Relaxed structures from a DFT study of a free-standing (001) film of 6 cation layers cut from tetragonal (P42/nmc) ZrO2; indexed on a 3.6 × 3.6 × 5.2 Å cell, with 2 × (O added as a peroxide) on each face per 26 Å² cell

They can include metastable forms, forms that only their symmetry keeps from distorting, and reference structures, such as a clean host or a free molecule. Many lattices were held, and may come from another functional. Learned potentials proposed many of the starting structures, and made any amorphous part.

A film (28 O and 12 Zr atoms), relaxed in r2SCAN+rVV10:
40
Lattice="5.0837 0 0 0 5.0837 0 0 0 30.8" pbc="T T F"
O 1.98 0.548 6.983
O 3.375 3.189 7.846
O 4.429 4.243 7.846
O 1.195 1.339 7.902
Zr 2.616 5.003 8.797
Zr 5.067 2.552 8.999
O 3.764 1.213 9.882
O 1.322 3.855 9.88
O 1.178 1.358 10.504
O 3.884 3.736 10.463
Zr 5.076 0.012 11.487
Zr 2.524 2.543 11.488
O 3.806 1.278 12.513
O 1.264 3.821 12.51
O 1.269 1.276 13.077
O 3.803 3.823 13.062
Zr 2.533 0.003 14.101
Zr 5.071 2.549 14.091
O 3.81 1.273 15.128
O 1.269 3.805 15.121
O 1.269 1.263 15.677
O 3.811 3.815 15.67
Zr 5.072 0.006 16.708
Zr 2.534 2.543 16.697
O 3.804 1.281 17.737
O 1.271 3.819 17.721
O 1.265 1.28 18.288
O 3.808 3.821 18.286
Zr 2.524 0 19.311
Zr 5.076 2.552 19.312
O 3.884 1.193 20.336
O 1.174 3.903 20.292
O 1.322 1.315 20.919
O 3.761 3.755 20.917
Zr 5.067 0.01 21.798
Zr 2.618 2.46 22.004
O 1.197 3.881 22.895
O 3.377 0.646 22.954
O 4.431 1.7 22.954
O 1.984 3.096 23.817

A film (28 O and 12 Zr atoms), relaxed in r2SCAN+rVV10:
40
Lattice="5.0837 0 0 0 5.0837 0 0 0 29.9" pbc="T T F"
O 0.742 0.754 6.99
O 1.779 1.791 6.988
O 3.284 3.295 6.99
O 4.32 4.332 6.988
Zr 2.531 0.001 8.029
Zr 5.073 2.543 8.029
O 3.802 1.272 9.038
O 1.261 3.814 9.037
O 1.261 1.272 9.555
O 3.803 3.814 9.554
Zr 5.074 0 10.587
Zr 2.532 2.542 10.588
O 3.806 1.274 11.626
O 1.264 3.816 11.623
O 1.265 1.274 12.155
O 3.805 3.815 12.155
Zr 5.073 2.541 13.191
Zr 2.53 5.082 13.191
O 3.803 1.269 14.229
O 1.266 3.806 14.222
O 1.261 1.264 14.762
O 3.808 3.811 14.762
Zr 5.07 0.001 15.8
Zr 2.532 2.539 15.79
O 3.801 1.276 16.832
O 1.267 3.812 16.816
O 1.262 1.274 17.378
O 3.803 3.815 17.378
Zr 5.072 2.546 18.404
Zr 2.52 5.078 18.403
O 3.882 1.185 19.43
O 1.169 3.899 19.385
O 1.32 1.31 20.011
O 3.757 3.747 20.011
Zr 5.065 0.002 20.89
Zr 2.616 2.451 21.101
O 3.375 0.638 22.05
O 4.43 1.692 22.05
O 1.194 3.875 21.989
O 1.981 3.09 22.912

A film (28 O and 12 Zr atoms), relaxed in r2SCAN+rVV10:
40
Lattice="5.0837 0 0 0 5.0837 0 0 0 29" pbc="T T F"
O 0.745 0.749 6.999
O 1.782 1.785 6.995
O 3.287 3.291 6.999
O 4.324 4.327 6.995
Zr 5.077 2.539 8.038
Zr 2.535 5.081 8.038
O 3.806 1.268 9.047
O 1.264 3.81 9.047
O 1.264 1.268 9.562
O 3.806 3.81 9.562
Zr 2.535 2.539 10.596
Zr 5.077 5.08 10.596
O 3.807 1.269 11.636
O 1.265 3.811 11.636
O 1.265 1.269 12.161
O 3.807 3.811 12.161
Zr 5.076 2.537 13.2
Zr 2.534 5.079 13.2
O 3.804 1.267 14.239
O 1.262 3.809 14.239
O 1.262 1.268 14.763
O 3.804 3.809 14.763
Zr 2.533 2.538 15.802
Zr 5.075 5.08 15.802
O 3.805 1.269 16.841
O 1.264 3.811 16.841
O 1.264 1.269 17.366
O 3.805 3.811 17.366
Zr 5.075 2.539 18.406
Zr 2.533 5.08 18.406
O 3.804 1.268 19.44
O 1.262 3.81 19.44
O 1.262 1.268 19.955
O 3.804 3.81 19.955
Zr 2.533 2.54 20.964
Zr 5.075 5.081 20.964
O 3.286 0.751 22.005
O 4.322 1.787 22.005
O 0.744 3.293 22.005
O 1.781 4.329 22.005
